Relaxed structures: Sb3Pb on amorphous Al2O3

The learned potential PET-MAD made the oxide and the electrode by melting and quenching. DFT then relaxed the atoms toward forces of 0.1 eV/Å.

A periodic stack of oxide and electrode (Al58O87Pb10Sb31), relaxed in r2SCAN:
186
Lattice="10.5 0 0 0 10.5 0 0 0 28.2976" pbc="T T T"
O 6.485 4.004 0.246
Al 3.137 6.308 0.236
O 9.305 4.935 0.283
Al 0.535 0.902 0.414
O 6.75 6.49 0.431
Al 6.006 2.306 0.486
O 3.04 4.597 0.544
O 4.232 1.866 0.66
Al 3.773 0.113 0.807
O 1.946 10.277 0.838
Al 2.917 3.008 1.025
O 1.304 6.561 1.039
Al 1.395 8.382 1.067
Al 7.724 5.184 1.176
Al 5.919 8.008 1.151
O 10.02 8.686 1.278
Al 10.412 5.673 1.468
O 4.327 7.057 1.534
O 5.174 9.834 1.6
O 10.362 1.557 1.906
O 6.472 1.833 2.111
O 8.986 6.5 2.223
O 8.292 10.169 2.535
Al 6.534 0.088 2.627
O 6.872 8.06 2.619
O 2.488 2.711 2.728
O 0.453 4.523 2.672
O 2.221 8.328 2.705
Al 8.726 8.391 2.68
O 7.606 4.51 2.789
Al 0.708 2.796 2.871
Al 3.495 7.01 3.138
Al 9.421 0.839 3.382
Al 6.831 3.072 3.49
O 2.899 5.418 3.697
Al 8.327 5.91 3.846
O 8.05 1.864 4.04
O 5.103 3.363 4.022
Al 1.3 8.812 4.108
Al 3.272 3.576 4.184
O 10.434 9.923 4.155
O 6.102 10 4.212
O 0.054 2.023 4.267
Al 1.047 5.366 4.277
O 8.691 7.756 4.371
Al 6.279 8.086 4.361
O 4.434 7.799 4.481
O 6.663 6.286 4.605
O 9.717 5.272 4.773
O 1.124 7.153 4.77
O 1.639 3.869 5.142
O 2.289 9.612 5.329
O 7.185 3.716 5.442
O 3.63 2.21 5.596
Al 0.564 2.608 5.826
Al 5.316 2.928 5.829
Al 8.136 2.141 5.853
Al 3.617 8.535 5.908
Al 6.168 10.315 5.948
Al 10.385 10.291 6.011
Al 6.607 5.292 6.055
O 6.903 8.651 6.123
O 8.871 0.563 6.183
Al 8.503 7.857 6.153
Al 2.976 0.691 6.286
O 6.388 1.536 6.293
O 4.451 10.033 6.381
O 1.163 1.054 6.471
Al 9.54 5.014 6.549
O 9.56 3.218 6.563
Al 1.036 7.299 6.603
O 10.162 8.562 6.628
O 5.124 4.54 6.656
O 8.103 6.122 6.765
O 2.739 7.501 6.99
O 0.428 5.812 7.163
Pb 3.275 5.064 8.18
Sb 3.54 1.24 9.132
Sb 5.216 9.421 9.372
Sb 7.973 10.442 9.616
Sb 6.947 3.352 9.689
Sb 0.968 0.039 9.844
Sb 9.421 4.674 10.029
Sb 5.28 5.758 10.289
Sb 8.412 7.435 10.615
Sb 2.047 7.881 10.599
Sb 3.019 4.525 11.658
Sb 4.383 8.871 12.061
Sb 0.358 1.515 12.316
Pb 3.721 1.538 12.279
Sb 8.131 0.367 12.436
Sb 6.581 2.69 12.452
Sb 0.034 7.852 12.597
Pb 0.009 4.745 12.851
Pb 6.773 7.305 13.245
Pb 4.741 4.932 14.09
Sb 0.644 0.139 14.919
Sb 2.844 8.688 15.485
Sb 6.028 9.522 15.461
Sb 6.144 1.965 15.77
Sb 2.708 2.106 15.776
Sb 2.403 5.68 15.846
Sb 9.032 8.775 15.766
Sb 9.191 2.37 15.878
Pb 9.78 5.655 16.142
Sb 6.5 5.672 16.979
Pb 5.886 8.486 18.25
Sb 3.858 5.478 18.323
Sb 3.001 0.872 18.422
Pb 2.546 8.316 18.546
Sb 5.591 2.226 18.591
Sb 9.281 9.065 18.595
Sb 9.181 2.104 18.703
Pb 1.502 3.321 18.883
Sb 10.308 6.408 19.169
Sb 7.83 4.767 19.347
Pb 7.193 0.162 20.261
O 3.75 8.767 21.174
O 0.674 2.713 21.298
O 6.741 7.304 21.348
O 2.16 5.258 21.724
O 0.861 10.034 21.652
Al 6.358 5.281 21.774
O 6.016 3.566 21.884
Al 5.109 7.901 21.875
Al 0.248 1.189 21.965
Al 0.836 6.495 22.029
Al 2.397 9.305 22.114
O 9.154 0.486 22.189
O 4.78 6.095 22.155
O 9.822 7.54 22.16
Al 1.243 3.875 22.431
Al 8.066 7.296 22.502
Al 9.807 9.324 22.661
O 1.919 7.713 22.824
Al 3.646 4.928 22.882
O 6.953 0.993 23.108
O 7.527 5.739 23.189
O 5.441 9.118 23.161
Al 6.045 2.55 23.343
O 2.661 3.394 23.287
O 0.282 5.154 23.305
O 8.143 8.807 23.388
O 2.684 10.358 23.549
Al 8.637 1.512 23.741
O 0.104 1.664 23.749
Al 6.96 9.95 24.021
O 7.715 3.094 24.142
O 4.893 3.951 24.089
O 4.703 1.402 24.163
O 0.115 9.538 24.214
Al 4.376 10.069 24.259
O 3.334 5.873 24.446
Al 2.518 7.391 24.444
Al 1.255 0.447 24.626
Al 3.546 2.62 24.607
Al 7.609 4.768 24.679
Al 0.233 5.522 25.013
O 8.325 0.481 25.2
O 3.504 8.62 25.215
O 0.967 7.107 25.3
O 5.879 9.873 25.44
O 2.126 1.776 25.455
Al 4.466 5.022 25.553
O 9.065 5.274 25.586
Al 0.125 8.657 25.722
O 6.318 5.129 25.887
O 3.567 3.599 26.174
O 0.794 4.398 26.32
O 1.354 9.882 26.272
Al 1.949 3.08 26.637
Al 8.409 1.21 26.789
O 9.414 8.205 26.806
Al 2.89 9.166 26.761
O 9.102 2.719 26.898
Al 9.61 4.288 26.979
O 4.356 6.037 27.143
Al 5.991 10.107 27.137
O 4.226 10.086 27.471
O 6.721 1.203 27.551
Al 5.944 5.44 27.584
O 9.529 0.278 27.884
O 2.539 7.978 27.963
O 1.571 2.336 28.229
O 7.033 9.054 28.191
Al 8.912 9.103 28.155

A periodic stack of oxide and electrode (Al58O87Pb10Sb31), relaxed in r2SCAN:
186
Lattice="10.5 0 0 0 10.5 0 0 0 28.1324" pbc="T T T"
O 4.946 2.271 0.088
O 4.277 5.208 0.072
O 10.485 7.219 0.232
O 7.103 4.008 0.276
O 6.237 10.201 0.295
Al 6.128 8.486 0.407
Al 5.422 3.955 0.539
O 0.695 1.526 0.674
Al 0.918 3.289 0.836
O 7.825 7.986 0.852
Al 2.738 5.211 0.966
Al 6.023 1.172 1.09
O 0.797 9.423 1.223
O 4.662 8.193 1.312
Al 8.233 3.454 1.441
O 2.522 3.538 1.649
O 7.707 1.706 1.652
O 9.984 3.825 1.737
Al 0.584 7.704 1.941
O 1.956 6.441 1.964
Al 1.108 0.447 2.06
O 5.102 3.962 2.337
O 5.039 1.34 2.578
O 9.543 6.805 2.649
Al 3.674 2.704 2.724
O 6.378 6.728 2.716
Al 7.949 7.628 2.666
Al 8.394 0.571 2.825
O 2.611 0.918 2.798
O 7.937 4.468 2.855
Al 4.841 7.636 2.928
O 10.158 0.561 3.045
O 7.788 9.416 3.092
Al 6.287 5.005 3.172
Al 9.667 5.066 3.232
Al 4.082 0.186 3.5
O 3.935 6.354 3.745
O 1.168 8.04 3.716
Al 2.114 6.44 3.774
O 0.819 5.16 4.035
O 4.649 9.085 3.993
O 3.102 3.248 4.35
O 8.17 1.142 4.471
O 7.82 7.51 4.728
Al 10.148 0.712 4.838
O 6.335 5.061 4.898
Al 7.83 9.242 4.915
O 0.113 2.393 5.029
O 4.078 0.885 5.103
O 9.127 4.964 5.128
Al 0.45 8.66 5.266
O 9.458 9.647 5.357
O 1.247 10.326 5.397
Al 1.63 3.202 5.454
Al 7.729 6.011 5.598
Al 4.098 6.09 5.606
O 2.347 6.285 5.612
Al 4.12 2.65 5.759
Al 0.627 5.804 5.823
Al 7.212 1.376 5.942
Al 4.973 9.089 5.891
O 6.583 10.067 5.909
O 5.877 2.527 6.081
Al 9.555 3.46 6.068
O 5.121 7.381 6.126
Al 2.706 0.406 6.193
O 10.47 7.32 6.231
O 4.329 4.464 6.372
Al 6.089 4.261 6.519
O 2.565 2.151 6.586
O 0.636 4.215 6.593
O 8.419 2.374 6.744
O 3.596 9.591 6.878
O 7.312 5.33 7.162
Pb 0.095 0.134 8.833
Pb 2.924 8.493 9.022
Sb 2.083 5.492 9.339
Pb 7.338 6.404 9.483
Sb 5.388 1.601 9.568
Sb 4.844 4.628 9.708
Sb 9.643 4.52 9.907
Sb 5.667 9.034 9.93
Sb 2.275 1.688 10.108
Sb 8.517 1.871 10.066
Sb 9.847 8.286 10.602
Sb 1.65 6.865 11.892
Pb 3.055 10.217 12.243
Pb 1.376 3.681 12.457
Sb 4.542 4.307 12.545
Sb 7.993 5.273 12.479
Pb 4.968 7.456 12.521
Sb 5.503 1.63 12.638
Sb 8.418 9.549 12.77
Pb 8.573 2.329 13.074
Sb 0.434 10.347 14.171
Sb 8.301 7.279 14.521
Pb 3.23 1.606 15.374
Sb 0.736 7.621 15.353
Sb 5.846 2.991 15.609
Sb 4.019 8.783 15.56
Sb 1.506 4.346 15.713
Sb 4.33 5.5 15.747
Sb 10.041 1.765 16.173
Sb 6.766 9.558 16.463
Sb 8.354 5.292 17.379
Sb 0.492 8.309 18.185
Pb 4.737 1.21 18.25
Sb 3.462 8.585 18.395
Sb 2.013 3.915 18.518
Sb 0.92 1.145 18.573
Sb 4.624 5.974 18.604
Sb 7.185 7.799 18.639
Pb 8.396 0.748 18.85
Sb 6.916 3.453 18.929
Sb 10.371 5.663 19.319
O 3.925 7.409 21.2
O 9.305 2.754 21.324
O 2.251 4.774 21.323
O 5.628 9.986 21.27
Al 7.836 3.52 21.604
Al 2.606 6.414 21.649
O 1.067 7.35 21.718
O 6.338 2.43 21.909
O 7.961 5.37 21.874
Al 9.424 6.493 21.942
Al 4.462 8.894 21.907
O 1.296 1.99 21.952
O 2.877 9.865 21.965
O 0.074 10.24 22.12
Al 6.5 0.633 22.191
Al 1.323 9.018 22.209
Al 10.061 1.549 22.285
O 8.731 8.026 22.256
O 3.65 2.421 22.394
Al 2.136 3.469 22.378
O 8.224 0.522 22.451
Al 2.609 0.977 22.597
Al 5.108 3.243 22.867
O 5.211 5.03 22.896
Al 9.076 9.562 22.859
Al 6.947 5.304 23.315
O 2.792 6.365 23.457
O 10.087 6.062 23.592
O 4.793 8.326 23.624
O 7.601 3.7 23.681
O 5.731 0.416 23.795
Al 4.533 6.495 23.938
O 1.231 8.617 23.942
O 10.146 2.207 24.019
Al 1.192 6.863 24.001
O 2.003 0.69 24.244
O 2.083 3.616 24.192
O 6.494 6.484 24.494
O 9.481 9.823 24.598
O 5.013 3.034 24.682
Al 8.726 2.906 24.814
Al 5.166 9.526 24.995
Al 0.772 9.989 25.015
Al 5.935 1.578 25.103
Al 1.26 2.149 25.054
Al 3.501 3.861 25.295
Al 9.659 5.774 25.332
O 7.69 1.527 25.549
O 4.096 5.562 25.533
O 6.93 9.19 25.576
O 0.82 6.311 25.677
O 9.29 4.19 25.822
Al 7.044 7.432 25.827
Al 8.345 10.328 25.855
O 4.851 0.576 26.041
O 4.152 8.47 26.122
O 0.442 1.011 26.169
O 8.715 7.077 26.247
O 2.785 2.622 26.365
O 1.195 9.136 26.541
Al 4.324 6.635 26.977
Al 3.754 1.352 27.174
O 6.014 7.186 27.236
Al 2.824 8.927 27.182
O 9.239 9.807 27.339
Al 1.139 6.404 27.357
O 2.708 7.147 27.635
Al 0.576 0.004 27.651
Al 9.095 8.07 27.761
O 2.811 0.059 27.854
O 1.373 4.762 27.985

A periodic stack of oxide and electrode (Al58O87Pb10Sb31), relaxed in r2SCAN:
186
Lattice="10.5 0 0 0 10.5 0 0 0 28.9043" pbc="T T T"
Al 3.624 0.955 0.227
O 4.539 2.486 0.262
Al 9.143 5.02 0.434
Al 1.918 5.203 0.404
O 5.568 7.206 0.377
O 4.972 10.131 0.528
Al 4.321 8.494 0.616
Al 6.209 2.876 0.742
O 8.528 3.315 0.708
Al 9.694 9.318 0.684
Al 6.686 10.18 0.923
O 9.745 0.535 1.006
O 7.074 1.365 0.962
O 0.274 4.766 0.962
O 8.08 6.169 1.023
O 1.058 9.233 1.002
O 2.128 6.801 1.158
Al 1.116 0.511 1.506
Al 6.475 6.116 1.534
O 5.708 4.468 1.591
Al 8.789 1.821 1.776
O 2.931 0.967 2.045
O 2.442 4.217 1.979
O 9.343 8.413 2.132
O 3.872 8.576 2.33
O 0.203 2.231 2.471
Al 0.745 3.929 2.504
Al 4.112 4.401 2.475
O 6.675 9.378 2.567
Al 2.777 7.225 2.73
Al 7.915 8.181 3.143
O 4.088 6.044 3.158
O 6.742 6.805 3.176
O 7.975 1.776 3.31
O 0.718 10.334 3.29
Al 0.09 8.692 3.392
Al 3.566 1.641 3.532
Al 5.063 9.359 3.465
O 4.459 3.208 3.723
O 1.413 7.55 3.795
O 5.006 0.595 3.887
Al 0.556 1.398 4.046
O 0.051 4.467 3.956
Al 5.37 6.608 4.322
Al 6.762 1.17 4.383
O 2.114 2.197 4.487
O 9.13 8.288 4.464
O 4.952 8.21 4.747
O 7.374 10.377 5.348
Al 5.084 3.581 5.437
O 5.732 5.248 5.364
O 10.136 1.091 5.456
O 2.285 5.417 5.458
O 6.418 2.441 5.599
Al 10.086 4.698 5.595
Al 1.473 6.942 5.554
Al 2.236 3.692 5.724
O 10.304 6.421 6.037
O 8.452 4.304 6.09
Al 9.05 7.7 6.139
Al 8.783 0.185 6.236
O 3.742 3.274 6.447
O 1.696 8.456 6.363
O 0.623 3.47 6.51
O 7.537 7.029 6.545
Al 7.079 5.401 6.598
Al 7.553 2.937 6.904
O 9.515 9.224 6.946
Al 0.033 1.891 7.057
O 8.73 1.7 7.332
Pb 4.897 9.14 7.442
Al 0.766 9.394 7.494
O 6.559 4.142 7.711
O 0.883 0.601 7.786
Sb 3.452 0.681 9.11
Pb 4.227 3.909 9.115
Sb 3.76 7.116 9.37
Sb 6.314 0.757 9.527
Sb 0.908 7.602 9.479
Sb 7.139 8.404 9.915
Pb 9.265 5.529 10.17
Sb 1.249 3.668 10.254
Sb 3.174 10.436 11.832
Sb 5.101 7.862 11.917
Sb 5.562 4.648 12
Sb 1.103 8.354 12.2
Sb 5.738 1.472 12.3
Sb 8.743 8.981 12.438
Sb 1.145 1.968 12.584
Sb 8.747 1.404 12.697
Pb 1.076 5.166 12.873
Pb 8.367 4.809 13.255
Sb 3.859 4.726 14.25
Sb 7.875 7.527 14.89
Sb 1.454 9.282 15.092
Sb 4.157 2.001 15.284
Pb 7.387 0.474 15.366
Pb 4.345 9.417 15.857
Sb 5.042 6.456 16.099
Sb 0.475 3.649 16.287
Sb 0.01 7.131 16.271
Sb 10.482 0.716 16.405
Sb 8.051 3.565 16.896
Sb 4.336 2.895 17.944
Sb 7.321 9.787 18.453
Sb 3.296 9.121 18.718
Pb 7.435 5.919 18.797
Sb 1.658 3.361 18.88
Sb 9.741 8.268 18.861
Pb 4.014 5.8 18.973
Sb 0.918 0.308 19.144
Sb 8.244 1.957 19.248
Pb 5.496 2.126 20.479
O 8.911 5.126 20.568
Sb 5.396 9.635 20.589
Al 9.639 3.782 21.462
Al 9.72 6.396 21.515
O 0.425 7.625 21.545
O 0.067 2.279 21.866
O 2.916 3.563 22.145
O 0.243 4.988 22.195
O 8.358 7.253 22.394
O 8.529 10.484 22.377
O 2.124 0.564 22.52
Al 1.764 2.234 22.527
O 6.151 5.309 22.466
O 8.331 3.156 22.63
Al 4.549 4.34 22.634
Al 9.193 1.508 22.742
Al 1.78 4.89 23.121
Al 1.072 8.007 23.061
Al 8.679 8.922 23.077
O 3.472 5.623 23.22
Al 7.102 4.142 23.429
Al 6.878 6.779 23.426
O 2.698 8.607 23.363
Al 3.137 10.384 23.728
O 5.58 3.273 23.803
O 10.305 8.932 23.904
O 1.361 3.241 24.047
O 1.344 6.484 24.06
Al 3.508 7.159 24.117
O 5.287 7.357 24.072
O 7.373 8.573 24.239
O 3.518 1.584 24.434
O 9.545 1.529 24.479
O 7.649 5.46 24.568
O 4.321 9.752 24.918
Al 5.171 1.994 25.038
Al 5.808 8.806 24.986
O 6.647 1.094 25.367
Al 10.409 2.837 25.419
Al 2.668 2.998 25.405
O 10.122 4.604 25.506
Al 8.345 0.899 25.695
Al 10.421 8.899 25.663
O 2.392 4.793 25.774
Al 0.884 5.882 25.751
O 10.018 7.133 25.882
O 3.21 7.393 25.871
Al 8.738 5.804 26.017
O 1.338 2.146 26.289
O 4.29 2.975 26.262
O 1.378 9.678 26.291
O 8.929 9.765 26.251
Al 3.66 9.1 26.612
O 9 2.212 26.722
O 5.477 8.542 26.751
Al 3.215 5.901 26.932
O 7.624 7.049 26.932
O 5.024 5.604 27.022
Al 1.81 0.684 27.145
O 3.536 0.303 27.325
Al 5.952 6.997 27.474
Al 8.505 8.473 27.455
O 8.834 4.875 27.603
O 1.474 6.309 27.645
Al 4.716 3.825 27.727
Al 8.195 3.26 27.805
O 6.479 3.449 27.968
O 10.115 8.257 28.204
O 3.135 8.362 28.246
O 3.263 4.68 28.349
Al 1.418 7.904 28.711
O 1.768 1.123 28.84
O 7.882 9.309 28.879
